Relaxed surfaces of RaGeAg2S4 (Ama2)

Miller indices refer to the conventional cell with roughly a = 11.0 Å, b = 11.2 Å, c = 6.5 Å. A slab's termination, or an adsorbate's site, needn't be the most stable one. Unless it was free, the lattice is the bulk crystal's, which may come from another functional.

A (211) slab (12 Ag, 6 Ge, 6 Ra and 24 S atoms), relaxed in r2SCAN+rVV10 with the first 19 atoms held:
48
Lattice="6.4358 0 0 -0.1388 15.7393 0 0 0 28.2535" pbc="T T F"
S -0.064 8.232 11.939
S 3.72 10.833 11.894
S 1.828 4.979 12.425
S 4.767 2.028 12.814
Ge 5.059 9.598 13.108
Ag 1.824 7.354 13.338
Ra 5.142 5.336 13.429
Ra 1.854 13.206 13.429
S 4.977 14.204 13.804
Ag 2.305 2.976 13.858
S 1.427 0.642 14.175
Ge 5.622 0.59 14.226
S 3.899 8.23 14.453
S -0.064 10.743 14.494
Ag 1.824 9.329 15.348
S 0.571 6.83 15.828
Ag 5.454 12.736 15.782
S 3.223 4.228 15.873
S 5.115 0.975 16.359
S 2.884 12.188 8.003
S 0.357 14.876 8.128
Ag 4.907 13.421 8.209
S 1.906 6.351 9.024
Ge 1.657 13.522 9.273
Ra 5.138 1.433 9.625
S 1.855 2.611 9.684
Ra 1.993 9.548 9.675
Ag 6.127 6.465 10.061
S 4.716 4.528 10.305
Ge 2.505 4.648 10.288
S 0.485 12.158 10.593
S 2.968 14.764 10.631
Ag 4.81 13.216 11.227
Ag 2.083 1.165 11.718
S 1.518 13.887 16.325
Ag 5.329 3.387 16.875
Ge 1.881 5.497 17.121
Ra 5.037 9.615 17.215
Ra 2.015 1.191 17.331
Ag 5.217 6.144 17.429
S 1.465 10.759 17.776
Ag 5.827 14.694 17.895
S 4.447 12.589 18.158
Ge 2.259 12.959 18.151
S 0.605 4.208 18.38
Ag 2.144 8.663 18.521
S 3.158 6.542 18.652
S 1.399 14.303 19.63

A (010) slab (8 Ag, 4 Ge, 4 Ra and 16 S atoms), relaxed in r2SCAN+rVV10:
32
Lattice="6.5048 0 0 0 11.0318 0 0 0 26.7385" pbc="T T F"
S 1.628 6.567 7.897
S 1.628 9.98 7.897
Ag 0.939 0.865 8.991
Ag 0.939 4.651 8.991
Ge 0.859 8.274 9.06
S 5.241 8.274 9.488
S 1.655 2.758 10.172
Ra 3.787 5.706 10.557
Ra 3.787 10.842 10.557
S 1.929 8.274 11.089
S 5.001 2.758 11.834
Ge 0.654 2.758 12.196
Ag 0.571 6.877 12.679
Ag 0.571 9.671 12.679
S 1.518 0.954 13.152
S 1.518 4.562 13.152
S 4.771 6.47 13.587
S 4.771 10.077 13.587
Ag 3.824 1.361 14.06
Ag 3.824 4.155 14.06
Ge 3.906 8.274 14.542
S 1.749 8.274 14.904
S 5.181 2.758 15.65
Ra 0.535 0.19 16.182
Ra 0.535 5.326 16.182
S 4.907 8.274 16.567
S 1.988 2.758 17.25
Ge 4.111 2.758 17.679
Ag 4.192 6.38 17.748
Ag 4.192 10.167 17.748
S 4.881 1.051 18.842
S 4.881 4.464 18.842

A (211) slab (24 Ag, 12 Ge, 12 Ra and 48 S atoms), relaxed in r2SCAN+rVV10 with the first 34 atoms held:
96
Lattice="12.8715 0 0 -0.1388 15.7393 0 0 0 27.7227" pbc="T T F"
Ag 1.824 1.597 11.894
Ag 8.26 1.597 11.894
Ag 5.454 5.004 12.328
Ag 11.89 5.004 12.328
S 3.084 12.235 12.42
S 9.52 12.235 12.42
S 0.433 14.837 12.375
S 6.868 14.837 12.375
S 4.977 8.982 12.906
S 11.412 8.982 12.906
S 1.48 6.031 13.294
S 7.915 6.031 13.294
Ge 1.772 13.601 13.589
Ge 8.208 13.601 13.589
Ag 4.973 11.357 13.818
Ag 11.408 11.357 13.818
Ra 5.142 1.47 13.91
Ra 11.577 1.47 13.91
Ra 1.854 9.34 13.91
Ra 8.29 9.34 13.91
S 1.828 2.468 14.285
S 8.264 2.468 14.285
Ag 5.454 6.979 14.338
Ag 11.89 6.979 14.338
Ge 2.335 4.594 14.707
S 4.575 4.646 14.656
Ge 8.771 4.594 14.707
S 11.011 4.646 14.656
S 0.612 12.233 14.933
S 7.048 12.233 14.933
S 3.084 14.746 14.975
S 9.52 14.746 14.975
Ag 4.973 13.333 15.828
Ag 11.408 13.333 15.828
S 12.347 1.134 8.182
S 8.148 13.322 8.208
S 1.881 12.918 8.329
S 6.346 0.816 8.419
S 3.804 3.376 8.664
Ra 6.809 4.654 8.78
Ra 11.367 13.683 8.785
Ag 1.58 0.531 9.282
Ra 5.029 13.435 9.34
S 9.758 3.662 9.454
S 4.879 10.146 9.475
S 11.411 10.349 9.506
Ag 2.279 10.834 9.607
Ge 4.929 1.831 9.7
Ag 8.109 15.397 9.675
Ge 11.237 2.075 9.843
Ag 9.185 9.634 9.911
Ra 1.702 5.531 9.958
S 11.516 6.65 10.26
Ag 8.516 12.357 10.282
S 4.685 6.478 10.388
Ag 1.427 13.672 10.492
S 7.693 8.007 10.709
Ge 5.506 8.524 10.743
S 3.669 0.367 10.828
S 1.507 8.738 10.757
Ge 12.172 8.721 10.774
S 10.328 0.409 11.047
S 12.787 2.997 11.218
Ag 9.353 5.63 11.196
S 6.199 2.872 11.299
Ag 2.313 0.919 16.223
Ag 8.702 0.905 16.205
S 12.796 8.26 16.408
S 3.712 10.824 16.373
S 10.215 10.83 16.431
S 6.412 8.185 16.476
S 1.838 5.09 16.893
S 8.292 5.165 16.877
S 4.69 2.05 17.308
S 11.136 2.066 17.305
Ag 2.047 7.582 17.405
Ra 5.165 5.519 17.629
Ra 11.452 5.579 17.632
Ge 5.11 9.615 17.572
Ge 11.55 9.623 17.733
Ra 1.855 13.149 17.696
Ra 8.29 13.081 17.723
Ag 8.15 3.023 17.84
Ag 1.703 2.981 17.912
Ge 5.802 0.44 18.123
Ge 12.214 0.447 18.136
S 5.094 14.153 18.327
S 11.507 14.162 18.329
Ag 8.258 9.294 18.555
S 1.414 0.741 18.723
S 7.868 0.775 18.691
S 3.858 8.255 18.946
S 6.386 10.775 18.928
S 10.364 8.235 18.982
S -0.072 10.923 19.04
Ag 1.911 9.666 19.164

A (100) slab (8 Ag, 4 Ge, 4 Ra and 16 S atoms), relaxed in r2SCAN+rVV10 with the first 10 atoms held:
32
Lattice="6.4358 0 0 0.1388 11.226 0 0 0 26.9518" pbc="T T F"
Ag 4.75 3.95 12.127
Ag 1.602 9.563 12.127
S 0.203 5.556 12.509
S 3.49 11.169 12.509
Ra 1.433 2.447 13.476
Ra 4.72 8.06 13.476
S 4.746 2.895 14.443
S 1.598 8.508 14.443
Ag 4.269 0.462 14.825
Ag 1.121 6.075 14.825
Ra 4.411 8.124 8.522
S 0.292 5.862 8.8
S 3.597 11.21 8.841
Ag 4.827 4.554 9.471
Ag 1.534 0.972 9.869
S 2.739 3.822 10.53
Ge 4.66 0.059 10.699
Ge 1.486 5.691 10.686
S 6.055 9.453 10.701
S 5.945 1.868 10.787
S 2.803 7.421 10.975
S 1.836 0.527 15.987
S 5.041 6.13 16.183
Ge 4.242 4.101 16.252
S 2.016 4.264 16.287
Ge 1.153 9.709 16.29
S 5.333 9.868 16.345
Ag 4.919 0.754 17.433
Ag 0.434 6.999 17.486
S 1.85 8.822 18.149
S 4.798 3.003 18.2
Ra 1.577 2.202 18.478

A (120) slab (24 Ag, 12 Ge, 12 Ra and 48 S atoms), relaxed in r2SCAN+rVV10 with the first 42 atoms held:
96
Lattice="12.7718 0 0 3.3129 12.5807 0 0 0 30.8109" pbc="T T F"
S 4.032 4.002 12.362
S 5.688 10.293 12.362
Ra 10.251 0.232 12.925
Ag 2.75 1.919 12.92
Ag 6.494 4.297 12.93
Ra 11.907 6.523 12.925
Ag 4.407 8.21 12.92
Ag 8.151 10.587 12.93
S 4.748 0.45 13.489
S 6.405 6.741 13.489
S 0.487 1.291 13.816
S 2.144 7.581 13.816
Ag 8.929 3.656 14.197
Ag 10.585 9.946 14.197
S 9.499 5.926 15.1
S 11.155 12.216 15.1
Ge 6.04 0.934 15.236
Ge 7.696 7.225 15.236
S 13.349 4.618 15.325
S 15.006 10.908 15.325
Ra 3.9 5.268 15.405
Ra 5.556 11.558 15.405
S 6.471 3.066 15.486
S 8.127 9.356 15.486
Ge 12.675 2.55 15.575
Ge 14.331 8.841 15.575
S 10.466 2.308 15.711
S 12.123 8.598 15.711
Ag 9.845 0.051 16.614
Ag 11.501 6.341 16.614
S 4.911 0.126 16.995
S 6.567 6.416 16.995
S 0.789 1.493 17.322
S 2.445 7.783 17.322
Ag 3.251 1.787 17.891
Ra 8.664 4.014 17.886
Ag 13.935 5.7 17.881
Ag 4.908 8.078 17.891
Ra 10.321 10.304 17.886
Ag 15.592 11.991 17.881
S 3.162 4.231 18.449
S 4.818 10.522 18.449
S 8.087 3.065 8.406
Ra 2.557 8.923 8.433
S 9.839 9.284 8.362
Ag 6.028 4.155 8.587
Ag 7.743 10.292 8.559
S 3.689 4.075 8.667
S 5.4 10.238 8.733
Ag 9.593 0.362 9.563
Ag 11.944 6.133 9.592
S 11.105 2.21 9.907
Ge 9.307 3.47 10.201
S 12.751 8.487 10.186
Ge 10.859 9.681 10.259
S 2.255 0.835 10.395
Ra 5.472 1.495 10.515
S 9.724 5.601 10.542
S 3.918 7.12 10.508
Ra 7.178 7.606 10.513
Ge 3.146 5.025 10.573
S 15.371 11.19 10.624
Ge 4.843 11.378 10.607
S 11.18 11.799 10.744
S 13.732 4.852 10.822
Ag 13.173 2.441 11.366
Ag 14.715 9.171 11.91
S 8.182 2.669 11.998
S 9.755 8.866 12.034
S 11.696 4.991 18.789
S 13.321 11.415 18.808
Ag 7.534 7.694 18.891
Ag 5.579 1.119 19.414
S 6.236 3.489 20.03
S 11.821 8.272 20.011
S 7.97 9.766 20.171
Ge 6.114 11.041 20.198
S 10.178 2.124 20.327
Ra 13.444 2.674 20.32
Ge 4.4 4.701 20.25
S 4.754 6.903 20.326
Ra 14.98 9.017 20.27
S 3.181 0.59 20.399
Ge 11.115 6.258 20.545
Ge 9.436 0.079 20.617
S 8.883 6.107 20.609
S 10.561 12.48 20.893
Ag 8.456 3.646 21.217
Ag 10.932 10.115 21.248
S 3.384 4.118 22.117
S 5.114 10.347 22.098
Ag 14.165 5.354 22.205
Ag 3.102 11.543 22.278
Ra 6.881 7.767 22.368
S 13.548 11.609 22.401
S 11.845 5.529 22.467
